Relaxed crystal structures

LiCu2TaO4 (C2/c), relaxed in r2SCAN:
{"group": "C2/c", "cell": {"a": 12.146, "b": 6.16, "c": 5.233, "beta": 107.37}, "sites": [["Ta", "4e", 0, 0.1568, 0.25], ["Li", "4e", 0, 0.6234, 0.25], ["Cu", "8f", 0.2478, 0.1168, 0.7523], ["O", "8f", 0.0888, 0.1076, 0.6341], ["O", "8f", 0.096, 0.6355, 0.6634]]}

Li2CuTaO4 (C2/c), relaxed in r2SCAN:
{"group": "C2/c", "cell": {"a": 21.262, "b": 6.145, "c": 5.167, "beta": 90.82}, "sites": [["Ta", "8f", 0.1118, 0.1552, 0.9111], ["Li", "8f", 0.1234, 0.6237, 0.9122], ["Li", "4e", 0, 0.1329, 0.25], ["Li", "4e", 0, 0.5642, 0.25], ["Cu", "8f", 0.249, 0.119, 0.2515], ["O", "8f", 0.1623, 0.111, 0.2392], ["O", "8f", 0.1655, 0.6354, 0.2607], ["O", "8f", 0.0629, 0.1005, 0.5903], ["O", "8f", 0.0569, 0.6416, 0.5584]]}

LiCu2TaO4 (C2/c), relaxed in PBEsol:
{"group": "C2/c", "cell": {"a": 12.097, "b": 6.133, "c": 5.222, "beta": 107.37}, "sites": [["Ta", "4e", 0, 0.1571, 0.25], ["Li", "4e", 0, 0.6244, 0.25], ["Cu", "8f", 0.2474, 0.1153, 0.7537], ["O", "8f", 0.0888, 0.1083, 0.6353], ["O", "8f", 0.0969, 0.6348, 0.6643]]}

LiTaO3 (R3c), relaxed in PBEsol:
{"group": "R3c", "cell": {"a": 5.14, "c": 13.773}, "sites": [["Ta", "6a", 0, 0, 0], ["Li", "6a", 0, 0, 0.2833], ["O", "18b", 0.0483, 0.344, 0.0695]]}

Cu4Mg3Ta2O10 (C2/m), relaxed in r2SCAN:
{"group": "C2/m", "cell": {"a": 5.349, "b": 15.331, "c": 5.994, "beta": 107.24}, "sites": [["Ta", "4g", 0, 0.1004, 0], ["Mg", "4g", 0, 0.3, 0], ["Mg", "2b", 0, 0.5, 0], ["Cu", "4h", 0.5, 0.1069, 0.5], ["Cu", "4h", 0.5, 0.2956, 0.5], ["O", "8j", 0.3792, 0.1011, 0.1801], ["O", "8j", 0.4, 0.3043, 0.181], ["O", "4i", 0.3998, 0.5, 0.1706]]}

CuMg2TaO5 (P31m), relaxed in r2SCAN:
{"group": "P31m", "cell": {"a": 5.239, "c": 12.724}, "sites": [["Ta", "1a", 0, 0, 0.092], ["Ta", "1a", 0, 0, 0.415], ["Ta", "1a", 0, 0, 0.6511], ["Mg", "2b", "1/3", "2/3", 0.0546], ["Mg", "2b", "1/3", "2/3", 0.2782], ["Mg", "2b", "1/3", "2/3", 0.5994], ["Cu", "3c", 0.6767, 0, 0.8463], ["O", "3c", 0.6938, 0, -0.0098], ["O", "3c", 0.3392, 0, 0.1568], ["O", "3c", 0.6833, 0, 0.3454], ["O", "3c", 0.2852, 0, 0.5387], ["O", "3c", 0.6521, 0, 0.7026]]}

CuMg2TaO5 (P1), relaxed in r2SCAN:
{"group": "P1", "cell": {"a": 5.219, "b": 5.236, "c": 12.96, "alpha": 86.2, "beta": 85.87, "gamma": 119.28}, "sites": [["Ta", "1a", 0.306, 0.306, 0.082], ["Ta", "1a", 0.8814, 0.8668, 0.4248], ["Ta", "1a", 0.7967, 0.7912, 0.6579], ["Mg", "1a", 0.6457, 0.9756, 0.077], ["Mg", "1a", 0.9816, 0.6488, 0.0791], ["Mg", "1a", 0.2629, 0.5791, 0.2936], ["Mg", "1a", 0.6042, 0.2527, 0.2698], ["Mg", "1a", 0.5172, 0.1767, 0.4927], ["Mg", "1a", 0.1447, 0.4681, 0.6173], ["Cu", "1a", 0.0563, 0.0643, 0.8582], ["Cu", "1a", 0.3778, 0.7064, 0.8564], ["Cu", "1a", 0.7395, 0.3927, 0.8568], ["O", "1a", 0.0117, 0.0094, 0.0037], ["O", "1a", 0.3404, 0.6582, 0.0002], ["O", "1a", 0.6608, 0.3411, 0.0003], ["O", "1a", 0.3101, 0.9719, 0.1668], ["O", "1a", 0.9679, 0.3051, 0.1676], ["O", "1a", 0.5828, 0.583, 0.1716], ["O", "1a", 0.2456, 0.2058, 0.3624], ["O", "1a", 0.5862, 0.9139, 0.3588], ["O", "1a", 0.8826, 0.5513, 0.3576], ["O", "1a", 0.1213, 0.8198, 0.539], ["O", "1a", 0.845, 0.1187, 0.5388], ["O", "1a", 0.5514, 0.549, 0.5381], ["O", "1a", 0.0879, 0.1122, 0.7168], ["O", "1a", 0.4304, 0.7392, 0.7154], ["O", "1a", 0.8094, 0.4584, 0.7158]]}

CuMg2TaO5 (Cm), relaxed in r2SCAN:
{"group": "Cm", "cell": {"a": 5.306, "b": 9.065, "c": 12.832, "beta": 98.45}, "sites": [["Cu", "2a", 0, 0, 0], ["Cu", "4b", 0.0095, 0.3335, 0.9992], ["Mg", "4b", 0.132, 0.3323, 0.4326], ["Mg", "4b", 0.2512, 0.3338, 0.7519], ["Mg", "4b", 0.2528, 0.1659, 0.2199], ["Ta", "2a", 0.1826, 0, 0.5668], ["Ta", "2a", 0.2689, 0, 0.8036], ["Ta", "2a", 0.7644, 0, 0.233], ["O", "2a", 0.0489, 0, 0.1457], ["O", "2a", 0.4791, 0, 0.3143], ["O", "2a", 0.5123, 0, 0.6918], ["O", "2a", 0.8438, 0, 0.5], ["O", "2a", 0.9429, 0, 0.8557], ["O", "4b", 0.0655, 0.3425, 0.143], ["O", "4b", 0.0871, 0.1427, 0.6917], ["O", "4b", 0.3173, 0.1587, 0.4986], ["O", "4b", 0.4283, 0.3299, 0.3109], ["O", "4b", 0.4604, 0.1739, 0.8553]]}

Li2CuTaO4 (P2/c), relaxed in r2SCAN:
{"group": "P2/c", "cell": {"a": 10.631, "b": 6.143, "c": 5.169, "beta": 91.06}, "sites": [["Ta", "4g", 0.2238, 0.1555, 0.9119], ["Li", "4g", 0.2461, 0.6263, 0.913], ["Li", "2e", 0, 0.1329, 0.25], ["Li", "2e", 0, 0.5633, 0.25], ["Cu", "2f", 0.5, 0.1143, 0.25], ["Cu", "2f", 0.5, 0.6196, 0.25], ["O", "4g", 0.3259, 0.1103, 0.2383], ["O", "4g", 0.3293, 0.632, 0.2637], ["O", "4g", 0.1264, 0.1012, 0.5893], ["O", "4g", 0.1132, 0.6432, 0.5595]]}

Li2CuTaO4 (C2/m), relaxed in r2SCAN:
{"group": "C2/m", "cell": {"a": 5.082, "b": 9.314, "c": 10.535, "beta": 91.39}, "sites": [["Ta", "2a", 0, 0, 0], ["Li", "4g", 0, 0.3251, 0], ["Ta", "4i", 0.6395, 0, 0.242], ["Li", "8j", 0.6381, 0.3322, 0.2492], ["Cu", "2c", 0, 0, 0.5], ["Cu", "4h", 0, 0.3307, 0.5], ["O", "4i", 0.3242, 0, 0.1124], ["O", "8j", 0.8257, 0.1438, 0.1091], ["O", "4i", 0.9725, 0, 0.328], ["O", "8j", 0.4926, 0.1601, 0.3251]]}

Li7Cu5Ta4O16 (P2), relaxed in r2SCAN:
{"group": "P2", "cell": {"a": 10.629, "b": 6.273, "c": 5.15, "beta": 92.55}, "sites": [["Ta", "2e", 0.2252, 0.1555, 0.6457], ["Ta", "2e", 0.2201, 0.8463, 0.1462], ["Li", "2e", 0.2514, 0.6251, 0.6454], ["Li", "2e", 0.2557, 0.3728, 0.1445], ["Li", "1a", 0, 0.1365, 0], ["Li", "1b", 0, 0.8724, 0.5], ["Cu", "1a", 0, 0.5562, 0], ["Li", "1b", 0, 0.4515, 0.5], ["Cu", "1c", 0.5, 0.1048, 0], ["Cu", "1d", 0.5, 0.891, 0.5], ["Cu", "1c", 0.5, 0.633, 0], ["Cu", "1d", 0.5, 0.3774, 0.5], ["O", "2e", 0.3265, 0.1069, 0.9795], ["O", "2e", 0.3257, 0.8932, 0.4769], ["O", "2e", 0.3279, 0.6386, 0.0059], ["O", "2e", 0.3297, 0.3676, 0.5028], ["O", "2e", 0.1268, 0.1004, 0.3199], ["O", "2e", 0.1259, 0.9111, 0.8198], ["O", "2e", 0.1126, 0.6511, 0.3094], ["O", "2e", 0.1168, 0.3545, 0.792]]}

Li2CuTaO4 (P2/c), relaxed in r2SCAN:
{"group": "P2/c", "cell": {"a": 5.027, "b": 6.599, "c": 4.932, "beta": 104.1}, "sites": [["Ta", "2e", 0, 0.1532, 0.25], ["Cu", "2e", 0, 0.6168, 0.25], ["Li", "2f", 0.5, 0.1178, 0.75], ["Li", "2f", 0.5, 0.5423, 0.75], ["O", "4g", 0.2293, 0.0792, -0.0042], ["O", "4g", 0.2524, 0.6522, -0.0211]]}

Li2CuTaO4 (P21/c), relaxed in r2SCAN:
{"group": "P2_1/c", "cell": {"a": 10.653, "b": 6.069, "c": 5.193, "beta": 89.82}, "sites": [["Ta", "4e", 0.2245, 0.9066, 0.9229], ["Li", "4e", 0.2445, 0.3707, 0.9201], ["Li", "4e", 0.9923, 0.8561, 0.2761], ["Cu", "4e", 0.4962, 0.8725, 0.2548], ["O", "4e", 0.3229, 0.8634, 0.2466], ["O", "4e", 0.3332, 0.3879, 0.2639], ["O", "4e", 0.1229, 0.8536, 0.6063], ["O", "4e", 0.1181, 0.381, 0.5621]]}
